Relaxed structures from a DFT study of B on Ga's site at the coherent twin boundary on (111) in GaAs (F-43m); a rotation twin

They can include metastable forms, forms that only their symmetry keeps from distorting, and reference structures, such as a clean host or a free molecule. Many lattices were held, and may come from another functional. Learned potentials proposed many of the starting structures, and made any amorphous part.

A periodic cell with the fault and a point defect at one site (120 As, 1 B and 119 Ga atoms), relaxed in r2SCAN:
240
Lattice="12.0318 -6.9465 0 0 13.8931 0 0 0 32.7749" pbc="T T T"
Ga 6.021 -3.474 -0.003
Ga 10.044 -3.483 0.025
Ga 8.025 -0.003 -0.003
Ga 5.997 3.463 0.025
Ga 10.02 3.472 -0.003
Ga 8.016 6.943 -0.003
Ga 0.001 6.953 -0.003
Ga 4.009 6.953 -0.003
Ga 2.005 10.442 0.025
As -0.001 0 2.446
As 4.012 -0.001 2.446
As 2.006 3.475 2.446
As 6.024 -3.477 2.452
As 10.063 -3.494 2.494
As 8.029 -0.005 2.453
As 5.98 3.453 2.494
As 10.018 3.47 2.453
As 8.014 6.942 2.453
As 0.001 6.956 2.452
As 4.01 6.956 2.452
As 2.005 10.462 2.494
Ga 8.032 -4.635 3.274
Ga 6.019 -1.159 3.259
Ga 10.036 -1.165 3.274
Ga 2.006 -1.1 3.326
Ga 0.05 2.287 3.326
Ga 3.961 2.287 3.326
Ga 8.011 2.312 3.274
Ga 2.006 5.793 3.259
Ga 6.007 5.782 3.274
Ga 10.024 5.788 3.26
Ga 0.002 9.274 3.274
Ga 4.009 9.274 3.274
As 8.071 -4.65 5.725
As 6.029 -1.165 5.71
As 10.069 -1.19 5.725
As 7.974 2.296 5.725
As 2.006 5.803 5.71
As 5.976 5.756 5.725
As 10.015 5.781 5.711
As 0.009 9.314 5.725
As 4.005 9.313 5.725
As 2.007 -0.891 5.806
As 0.232 2.182 5.806
As 3.78 2.182 5.806
Ga 10.111 -5.807 6.542
Ga 8.039 -2.324 6.536
Ga 3.987 -2.235 6.541
Ga 5.935 1.14 6.542
B 2.007 1.158 6.524
Ga 10.028 1.158 6.537
Ga 0.058 4.569 6.542
Ga 3.955 4.569 6.542
Ga 8.007 4.622 6.536
Ga 2.007 8.123 6.536
Ga 6.018 8.104 6.537
Ga 0.028 11.658 6.542
As 2.007 1.157 8.718
As 4.014 -2.313 9.004
As 8.022 -2.316 9.004
As 6.016 1.154 9.004
As 10.027 1.157 9.003
As 0.005 4.631 9.004
As 4.008 4.631 9.004
As 8.023 4.631 9.004
As 2.007 8.103 9.004
As 6.017 8.103 9.003
As 10.029 8.1 9.004
As -0.001 11.579 9.004
Ga 2.006 -1.117 9.745
Ga 0.037 2.293 9.745
Ga 3.975 2.293 9.746
Ga 8.023 -4.632 9.82
Ga 6.017 -1.159 9.826
Ga 10.028 -1.159 9.82
Ga 8.021 2.315 9.82
Ga 2.006 5.788 9.826
Ga 6.017 5.787 9.82
Ga 10.028 5.788 9.826
Ga 0.002 9.261 9.82
Ga 4.011 9.262 9.82
As 2.007 -1.132 12.219
As 0.025 2.3 12.218
As 3.988 2.301 12.219
As 6.018 -1.159 12.278
As 10.032 -1.159 12.272
As 8.02 2.311 12.272
As 2.006 5.789 12.278
As 6.013 5.787 12.272
As 10.027 5.787 12.277
As 0 9.265 12.272
As 4.014 9.265 12.272
As 8.025 9.258 12.272
Ga 6.02 -3.474 13.093
Ga 10.047 -3.486 13.061
Ga 0.007 0.002 13.078
Ga 4.006 0.002 13.078
Ga 8.024 -0.004 13.092
Ga 2.006 3.466 13.078
Ga 5.997 3.461 13.061
Ga 10.024 3.472 13.092
Ga 0.002 6.948 13.093
Ga 4.01 6.949 13.092
Ga 8.02 6.943 13.092
Ga 2.006 10.44 13.061
As 6.018 -3.475 15.548
As 10.038 -3.48 15.526
As 0.004 0.001 15.537
As 4.009 0.001 15.537
As 8.024 -0.002 15.548
As 2.006 3.469 15.537
As 6.007 3.467 15.526
As 10.026 3.472 15.547
As 0.001 6.947 15.548
As 4.011 6.947 15.547
As 8.021 6.945 15.547
As 2.006 10.43 15.526
Ga 10.03 -5.791 16.36
Ga 4.01 -2.314 16.36
Ga 8.03 -2.321 16.356
Ga 2.006 1.157 16.364
Ga 6.014 1.156 16.36
Ga 10.027 1.157 16.368
Ga 0.003 4.628 16.36
Ga 4.009 4.628 16.36
Ga 8.014 4.625 16.356
Ga 2.006 8.113 16.356
Ga 6.017 8.103 16.368
Ga 0.001 11.579 16.36
As 10.028 -5.789 18.819
As 4.01 -2.315 18.819
As 8.026 -2.318 18.817
As 2.006 1.157 18.821
As 6.015 1.157 18.819
As 10.027 1.157 18.825
As 0.001 4.629 18.819
As 4.01 4.629 18.819
As 8.018 4.628 18.816
As 2.006 8.108 18.816
As 6.016 8.104 18.825
As 0.001 11.578 18.819
Ga 8.023 -4.632 19.641
Ga 2.005 -1.158 19.642
Ga 6.018 -1.159 19.636
Ga 10.028 -1.159 19.641
Ga 0 2.315 19.642
Ga 4.01 2.315 19.642
Ga 8.02 2.314 19.641
Ga 2.005 5.79 19.637
Ga 6.015 5.787 19.641
Ga 10.025 5.787 19.636
Ga 0 9.263 19.641
Ga 4.01 9.263 19.641
As 8.021 -4.631 22.098
As 2.005 -1.157 22.099
As 6.016 -1.158 22.095
As 10.027 -1.158 22.098
As 0 2.315 22.099
As 4.01 2.315 22.099
As 8.02 2.316 22.098
As 2.005 5.79 22.095
As 6.015 5.788 22.098
As 10.025 5.788 22.095
As 0 9.263 22.098
As 4.01 9.263 22.098
Ga 6.016 -3.473 22.924
Ga 10.026 -3.473 22.924
Ga 4.011 -0.001 22.925
Ga 8.02 -0.001 22.924
Ga 2.005 3.475 22.925
Ga 6.015 3.473 22.925
Ga 10.025 3.474 22.924
Ga 0 6.947 22.924
Ga 4.009 6.946 22.924
Ga 8.021 6.946 22.924
Ga 12.03 6.946 22.925
Ga 2.005 10.42 22.924
As 6.015 -3.472 25.396
As 10.026 -3.472 25.395
As 4.011 0 25.397
As 8.02 0.001 25.396
As 2.005 3.476 25.398
As 6.015 3.474 25.395
As 10.026 3.474 25.396
As 0 6.947 25.396
As 4.01 6.947 25.396
As 8.021 6.947 25.396
As 12.029 6.946 25.398
As 2.005 10.421 25.395
Ga 8.021 -4.63 26.218
Ga 2.005 -1.157 26.218
Ga 6.017 -1.158 26.224
Ga 10.026 -1.157 26.218
Ga -0.001 2.317 26.218
Ga 4.011 2.317 26.218
Ga 8.02 2.317 26.218
Ga 2.005 5.792 26.224
Ga 6.016 5.789 26.218
Ga 10.024 5.789 26.224
Ga 0 9.263 26.218
Ga 4.01 9.263 26.218
As 8.021 -4.63 28.674
As 12.03 -4.629 28.674
As 2.004 -1.158 28.674
As 6.019 -1.159 28.683
As 10.026 -1.157 28.674
As 4.01 2.317 28.674
As 8.02 2.316 28.674
As 2.004 5.794 28.683
As 6.014 5.79 28.674
As 10.021 5.787 28.683
As -0.001 9.264 28.674
As 4.009 9.264 28.674
Ga 10.025 -5.787 29.497
Ga 4.01 -2.315 29.497
Ga 8.027 -2.318 29.504
Ga 12.03 -2.314 29.497
Ga 2.004 1.159 29.491
Ga 6.016 1.16 29.497
Ga 10.026 1.159 29.492
Ga 4.011 4.632 29.497
Ga 8.014 4.628 29.505
Ga 2.004 8.113 29.504
Ga 6.015 8.106 29.492
Ga -0.001 11.578 29.497
As 2.004 1.159 31.947
As 10.026 1.159 31.948
As 6.015 8.105 31.948
As 4.012 -2.315 31.955
As 8.035 -2.323 31.966
As 6.017 1.156 31.955
As 0 4.634 31.955
As 4.009 4.635 31.955
As 8.005 4.623 31.966
As 12.028 4.631 31.955
As 2.005 8.122 31.966
As 10.023 8.103 31.955
Ga 0 0.001 32.765
Ga 4.01 0.001 32.766
Ga 2.005 3.474 32.766

A periodic cell with the fault and a point defect at one site (120 As, 1 B and 119 Ga atoms), relaxed in r2SCAN:
240
Lattice="12.0318 -6.9465 0 0 13.8931 0 0 0 32.7749" pbc="T T T"
Ga 6.018 -3.47 0.003
Ga 10.031 -3.476 0.003
Ga 10.025 3.47 0.003
Ga 0.005 6.945 0.003
Ga 8.019 6.945 0.003
Ga 2.006 10.424 0.003
As 4.012 -0.005 2.443
As 2.003 3.475 2.443
As 6.022 3.475 2.443
As 6.019 -3.466 2.463
As 10.035 -3.479 2.463
As 0.001 -0.001 2.454
As 8.023 -0.001 2.455
As 10.021 3.467 2.463
As 0.01 6.943 2.463
As 4.012 6.946 2.455
As 8.015 6.942 2.463
As 2.006 10.428 2.463
Ga 4.013 2.315 3.229
Ga 8.023 -4.632 3.278
Ga 10.031 -1.16 3.272
Ga 2.008 -1.145 3.287
Ga 6.017 -1.146 3.287
Ga 0.013 2.309 3.287
Ga 8.012 2.309 3.287
Ga 2.018 5.782 3.287
Ga 6.007 5.782 3.287
Ga 10.027 5.787 3.272
Ga 0.002 9.261 3.278
Ga 4.013 9.264 3.272
As 8.024 -4.632 5.734
As 10.028 -1.158 5.725
As 2.012 -1.134 5.75
As 6.014 -1.134 5.75
As 0.026 2.307 5.75
As 4.013 2.315 5.674
As 8 2.307 5.75
As 2.026 5.772 5.75
As 5.999 5.772 5.75
As 10.028 5.788 5.725
As 0.002 9.262 5.734
As 4.012 9.261 5.725
Ga 10.038 -5.788 6.55
Ga 4.013 -2.316 6.547
Ga 10.02 1.158 6.55
Ga 0.002 4.631 6.547
Ga 8.023 4.63 6.548
Ga 6.014 8.096 6.55
Ga 0.008 11.585 6.55
Ga 8.018 -2.309 6.55
Ga 2.059 1.187 6.603
Ga 5.968 1.186 6.603
Ga 4.012 4.573 6.603
Ga 2.011 8.096 6.55
As 10.076 -5.774 9.016
As 7.985 -2.283 9.016
As 12.022 -2.31 9.013
As 9.979 1.173 9.016
As 8.033 4.637 9.014
As 2.017 8.055 9.016
As 6.006 8.054 9.016
As 0.039 11.612 9.016
As 4.012 11.565 9.013
As 2.239 1.292 9.1
As 5.784 1.291 9.1
As 4.011 4.362 9.1
Ga 8.022 -4.632 9.821
Ga 10.013 -1.15 9.829
Ga 2.057 -1.093 9.83
Ga 5.966 -1.094 9.83
Ga 0.082 2.326 9.83
B 4.011 2.315 9.825
Ga 7.94 2.326 9.83
Ga 2.036 5.712 9.831
Ga 5.985 5.712 9.83
Ga 10.042 5.796 9.829
Ga 4.011 9.245 9.829
Ga 0.001 9.262 9.821
As 4.01 2.316 11.99
As 8.021 -4.631 12.273
As 2.006 -1.156 12.277
As 6.015 -1.157 12.277
As 10.023 -1.156 12.28
As 0.001 2.315 12.277
As 8.02 2.315 12.277
As 2.006 5.788 12.277
As 6.014 5.787 12.277
As 10.029 5.79 12.28
As 0 9.262 12.273
As 4.01 9.258 12.28
Ga 4.01 0.043 13.016
Ga 2.042 3.452 13.016
Ga 5.978 3.451 13.016
Ga 10.026 -3.473 13.09
Ga 0.002 0.001 13.096
Ga 8.018 0.001 13.096
Ga 12.03 0 13.091
Ga 10.027 3.474 13.09
Ga 4.01 6.943 13.096
Ga 8.021 6.946 13.09
Ga 2.006 10.419 13.09
Ga 6.015 10.418 13.091
As 6.017 -3.47 15.545
As 10.027 -3.476 15.544
As 0 0.001 15.55
As 4.01 0.028 15.491
As 8.019 0.001 15.55
As 2.028 3.46 15.492
As 5.99 3.459 15.491
As 10.023 3.47 15.544
As 0.003 6.947 15.545
As 4.01 6.945 15.55
As 8.016 6.947 15.544
As 2.003 10.423 15.544
Ga 4.009 -2.293 16.333
Ga 0.018 4.62 16.333
Ga 8 4.62 16.332
Ga 8.023 -2.315 16.365
Ga 2.01 1.161 16.352
Ga 6.008 1.162 16.353
Ga 10.026 1.155 16.365
Ga 4.009 4.624 16.353
Ga 12.027 4.631 16.365
Ga 2.006 8.107 16.365
Ga 6.013 8.107 16.365
Ga 10.024 8.101 16.365
As 4.009 -2.304 18.798
As 8.021 -2.315 18.821
As 2.006 1.16 18.811
As 6.011 1.16 18.812
As 10.026 1.157 18.821
As 0.008 4.626 18.798
As 4.009 4.628 18.812
As 8.01 4.626 18.798
As 12.029 4.631 18.82
As 2.004 8.106 18.821
As 6.014 8.106 18.821
As 10.024 8.104 18.82
Ga 8.019 -4.631 19.64
Ga 2.004 -1.155 19.633
Ga 6.013 -1.155 19.634
Ga 10.033 -1.162 19.629
Ga 0.001 2.315 19.633
Ga 4.008 2.316 19.638
Ga 8.017 2.315 19.633
Ga 12.03 2.316 19.64
Ga 2.005 5.787 19.633
Ga 6.012 5.787 19.633
Ga 10.016 5.784 19.629
Ga 4.009 9.272 19.629
As 8.02 -4.631 22.096
As 2.004 -1.157 22.091
As 6.014 -1.157 22.091
As 10.029 -1.159 22.088
As -0.001 2.316 22.091
As 4.009 2.316 22.095
As 8.018 2.316 22.091
As 12.03 2.316 22.096
As 2.004 5.788 22.091
As 6.014 5.788 22.091
As 10.021 5.787 22.088
As 4.009 9.267 22.088
Ga 6.014 -3.472 22.919
Ga 10.026 -3.473 22.919
Ga 4.009 0 22.92
Ga 8.021 -0.001 22.914
Ga 2.003 3.473 22.92
Ga 6.014 3.473 22.92
Ga 10.023 3.473 22.919
Ga -0.001 6.946 22.919
Ga 4.009 6.949 22.914
Ga 8.018 6.946 22.919
Ga 12.028 6.945 22.914
Ga 2.004 10.421 22.919
As 6.015 -3.473 25.391
As 10.026 -3.473 25.391
As -0.001 0 25.387
As 4.01 0 25.392
As 8.021 0 25.387
As 2.004 3.474 25.392
As 6.016 3.474 25.392
As 10.026 3.474 25.391
As -0.001 6.947 25.391
As 4.01 6.947 25.387
As 8.021 6.946 25.391
As 2.005 10.42 25.391
Ga 8.021 -4.631 26.214
Ga 2.004 -1.158 26.214
Ga 6.017 -1.158 26.214
Ga 10.025 -1.157 26.214
Ga -0.001 2.315 26.214
Ga 4.01 2.316 26.214
Ga 8.021 2.315 26.214
Ga 2.005 5.79 26.214
Ga 6.015 5.79 26.213
Ga 10.027 5.79 26.213
Ga 0 9.262 26.214
Ga 4.01 9.262 26.214
As 8.021 -4.631 28.672
As 6.017 -1.159 28.671
As 10.025 -1.157 28.67
As -0.001 2.315 28.671
As 4.01 2.315 28.67
As 8.023 2.315 28.671
As 2.005 5.79 28.671
As 6.016 5.79 28.67
As 10.028 5.789 28.67
As 0 9.262 28.672
As 4.011 9.26 28.67
As 2.005 12.734 28.671
Ga 10.026 -5.789 29.494
Ga 8.022 -2.316 29.494
Ga 2.005 1.157 29.489
Ga 6.017 1.158 29.49
Ga 10.028 1.157 29.494
Ga -0.001 4.632 29.489
Ga 4.011 4.632 29.489
Ga 8.023 4.632 29.489
Ga 2.005 8.105 29.494
Ga 6.017 8.105 29.494
Ga 0 11.577 29.494
Ga 4.011 11.576 29.489
As 12.03 -2.314 31.947
As 2.006 1.157 31.947
As 6.018 1.157 31.947
As 4.011 4.631 31.947
As 8.025 4.632 31.947
As 4.012 11.574 31.947
As 8.025 -2.317 31.954
As 10.03 1.156 31.954
As 12.03 4.629 31.954
As 2.007 8.107 31.954
As 6.017 8.106 31.954
As 10.025 8.102 31.954
Ga 0.002 0 32.771
Ga 4.012 -0.004 32.762
Ga 8.022 0 32.771
Ga 2.003 3.475 32.762
Ga 6.02 3.475 32.762
Ga 4.012 6.946 32.771

A periodic cell with the fault and a point defect at one site (120 As, 1 B and 119 Ga atoms), relaxed in r2SCAN:
240
Lattice="12.0318 -6.9465 0 0 13.8931 0 0 0 32.7749" pbc="T T T"
Ga 6.017 -3.461 -0.002
Ga 10.039 -3.476 -0.001
Ga 10.019 3.471 -0.002
Ga 0.011 6.941 -0.002
Ga 8.015 6.941 -0.002
Ga 2.01 10.433 -0.002
Ga 4.013 0.061 0.055
Ga 2.059 3.446 0.055
Ga 5.967 3.445 0.056
As 8.033 -0.004 2.441
As 12.026 6.942 2.441
As 4.014 6.957 2.442
As 10.076 -3.49 2.451
As 6.012 -3.424 2.451
As 4.013 0.266 2.539
As 2.238 3.341 2.538
As 5.789 3.342 2.539
As 9.985 3.455 2.451
As 0.042 6.916 2.451
As 7.986 6.918 2.451
As 2.016 10.469 2.451
Ga 8.025 -4.63 3.259
Ga 10.044 -1.165 3.254
Ga 2.038 -1.082 3.262
Ga 5.989 -1.082 3.262
Ga 0.084 2.304 3.262
B 4.014 2.316 3.263
Ga 7.944 2.305 3.262
Ga 2.059 5.725 3.262
Ga 5.969 5.726 3.262
Ga 10.016 5.781 3.254
Ga 0.004 9.262 3.259
Ga 4.014 9.279 3.254
As 4.014 2.315 5.433
As 8.024 -4.632 5.711
As 2.007 -1.158 5.709
As 6.02 -1.158 5.708
As 10.032 -1.16 5.706
As 0.002 2.313 5.709
As 8.025 2.314 5.708
As 2.009 5.789 5.709
As 6.018 5.789 5.708
As 10.027 5.787 5.706
As 0.003 9.261 5.711
As 4.013 9.264 5.706
Ga 4.014 -2.314 6.528
Ga 8.028 -2.315 6.53
Ga 2.043 1.177 6.456
Ga 5.985 1.177 6.456
Ga 10.03 1.153 6.531
Ga 0.005 4.629 6.528
Ga 4.014 4.59 6.456
Ga 8.023 4.629 6.528
Ga 2.012 8.106 6.53
Ga 6.016 8.106 6.531
Ga 10.029 8.1 6.531
Ga 0 11.578 6.53
As 2.029 1.169 8.946
As 5.995 1.169 8.945
As 4.012 4.603 8.945
As 10.03 -5.79 8.998
As 8.021 -2.315 8.998
As 10.025 1.157 8.998
As -0.001 4.63 8.995
As 8.025 4.63 8.995
As 2.008 8.099 8.998
As 6.016 8.099 8.998
As 0.004 11.577 8.998
As 4.012 11.573 8.995
Ga 10.026 -1.159 9.819
Ga 2.011 -1.145 9.797
Ga 6.012 -1.145 9.797
Ga 0.016 2.31 9.797
Ga 4.012 2.313 9.819
Ga 8.007 2.31 9.797
Ga 2.017 5.775 9.797
Ga 6.006 5.774 9.797
Ga 10.029 5.787 9.819
Ga 0.001 9.26 9.818
Ga 4.012 9.259 9.819
Ga 8.022 9.26 9.818
As 2.006 -1.153 12.258
As 6.016 -1.153 12.257
As 10.028 -1.16 12.272
As 0.006 2.31 12.258
As 4.011 2.313 12.271
As 8.015 2.31 12.257
As 2.012 5.783 12.257
As 6.01 5.782 12.257
As 10.026 5.786 12.272
As 0 9.26 12.272
As 4.011 9.261 12.272
As 8.021 9.26 12.272
Ga 6.016 -3.469 13.084
Ga 10.032 -3.478 13.084
Ga 0.001 -0.002 13.088
Ga 4.01 -0.002 13.087
Ga 8.02 -0.001 13.087
Ga 2.005 3.471 13.087
Ga 6.016 3.471 13.088
Ga 10.021 3.468 13.084
Ga 0.005 6.941 13.084
Ga 4.011 6.943 13.087
Ga 8.016 6.941 13.084
Ga 2.005 10.424 13.084
As 6.014 -3.471 15.544
As 10.028 -3.476 15.543
As 4.009 -0.001 15.546
As 8.02 -0.001 15.545
As 2.004 3.472 15.546
As 6.014 3.471 15.546
As 10.022 3.47 15.543
As 0.001 6.943 15.544
As 4.009 6.945 15.545
As 8.017 6.943 15.543
As 12.031 6.945 15.546
As 2.004 10.421 15.543
Ga 8.021 -2.318 16.364
Ga 2.004 1.156 16.367
Ga 6.014 1.156 16.367
Ga 10.026 1.155 16.364
Ga -0.001 4.629 16.369
Ga 4.009 4.629 16.367
Ga 8.018 4.629 16.369
Ga 12.028 4.629 16.364
Ga 2.004 8.104 16.364
Ga 6.014 8.105 16.364
Ga 10.023 8.102 16.364
Ga 4.009 11.577 16.369
As 4.008 -2.315 18.827
As 8.02 -2.316 18.824
As 12.03 -2.316 18.827
As 2.003 1.158 18.826
As 6.013 1.157 18.826
As 10.025 1.157 18.823
As 4.008 4.631 18.826
As 8.018 4.631 18.827
As 12.028 4.63 18.824
As 2.003 8.105 18.823
As 6.013 8.105 18.823
As 10.023 8.104 18.824
Ga 12.028 -4.633 19.647
Ga 6.014 -1.158 19.647
Ga 10.024 -1.158 19.646
Ga 4.008 2.315 19.647
Ga 8.019 2.314 19.646
Ga 12.029 2.315 19.646
Ga 2.003 5.79 19.647
Ga 6.012 5.79 19.646
Ga 10.024 5.789 19.646
Ga 4.008 9.261 19.646
Ga 8.018 9.262 19.646
Ga 2.001 12.735 19.646
As 8.018 -4.63 22.103
As 12.029 -4.632 22.104
As 2.001 -1.156 22.104
As 6.015 -1.156 22.104
As 10.024 -1.157 22.103
As 4.008 2.316 22.104
As 8.019 2.315 22.104
As 12.029 2.316 22.103
As 2.004 5.791 22.104
As 6.012 5.791 22.104
As 10.024 5.79 22.103
As 4.008 9.263 22.103
Ga 6.012 -3.472 22.929
Ga 10.024 -3.472 22.929
Ga 4.007 0 22.929
Ga 8.02 0 22.935
Ga 12.028 0 22.929
Ga 2.001 3.474 22.929
Ga 6.013 3.475 22.929
Ga 10.023 3.474 22.929
Ga 4.007 6.949 22.935
Ga 8.018 6.947 22.929
Ga 12.027 6.946 22.935
Ga 2.003 10.421 22.929
As 6.014 -3.471 25.4
As 10.025 -3.472 25.4
As 4.009 0.001 25.4
As 8.024 -0.001 25.408
As 2.003 3.475 25.4
As 6.015 3.475 25.4
As 10.024 3.475 25.4
As -0.001 6.948 25.4
As 8.019 6.948 25.4
As 12.026 6.946 25.408
As 4.009 6.953 25.408
As 2.004 10.422 25.4
Ga 8.02 -4.629 26.221
Ga 12.03 -4.629 26.225
Ga 2.004 -1.156 26.225
Ga 6.014 -1.157 26.225
Ga 10.032 -1.16 26.233
Ga 4.01 2.317 26.219
Ga 8.02 2.318 26.225
Ga 12.03 2.317 26.221
Ga 2.003 5.791 26.225
Ga 6.015 5.791 26.225
Ga 10.019 5.787 26.232
Ga 4.009 9.272 26.233
As 8.022 -4.629 28.676
As 2.003 -1.156 28.682
As 6.019 -1.156 28.681
As 10.042 -1.165 28.693
As -0.001 2.316 28.682
As 4.011 2.317 28.673
As 8.023 2.316 28.681
As 2.007 5.793 28.682
As 6.015 5.793 28.681
As 10.011 5.782 28.692
As 0 9.264 28.676
As 4.011 9.282 28.693
Ga 4.012 -2.292 29.527
Ga 8.027 -2.315 29.498
Ga 2.006 1.16 29.493
Ga 6.016 1.16 29.492
Ga 10.031 1.156 29.498
Ga 0.02 4.623 29.527
Ga 4.012 4.632 29.492
Ga 8.003 4.622 29.527
Ga 12.027 4.632 29.498
Ga 2.007 8.112 29.498
Ga 6.015 8.112 29.498
Ga 10.023 8.102 29.498
As 2.007 1.159 31.949
As 6.019 1.159 31.948
As 4.013 4.634 31.948
As 4.013 -2.271 31.996
As 8.031 -2.317 31.953
As 10.035 1.154 31.953
As 0.039 4.611 31.996
As 7.987 4.611 31.996
As 12.026 4.629 31.953
As 2.009 8.114 31.953
As 6.017 8.114 31.953
As 10.022 8.101 31.953
Ga 0 0 32.763
Ga 8.026 0 32.763
Ga 4.013 6.951 32.763
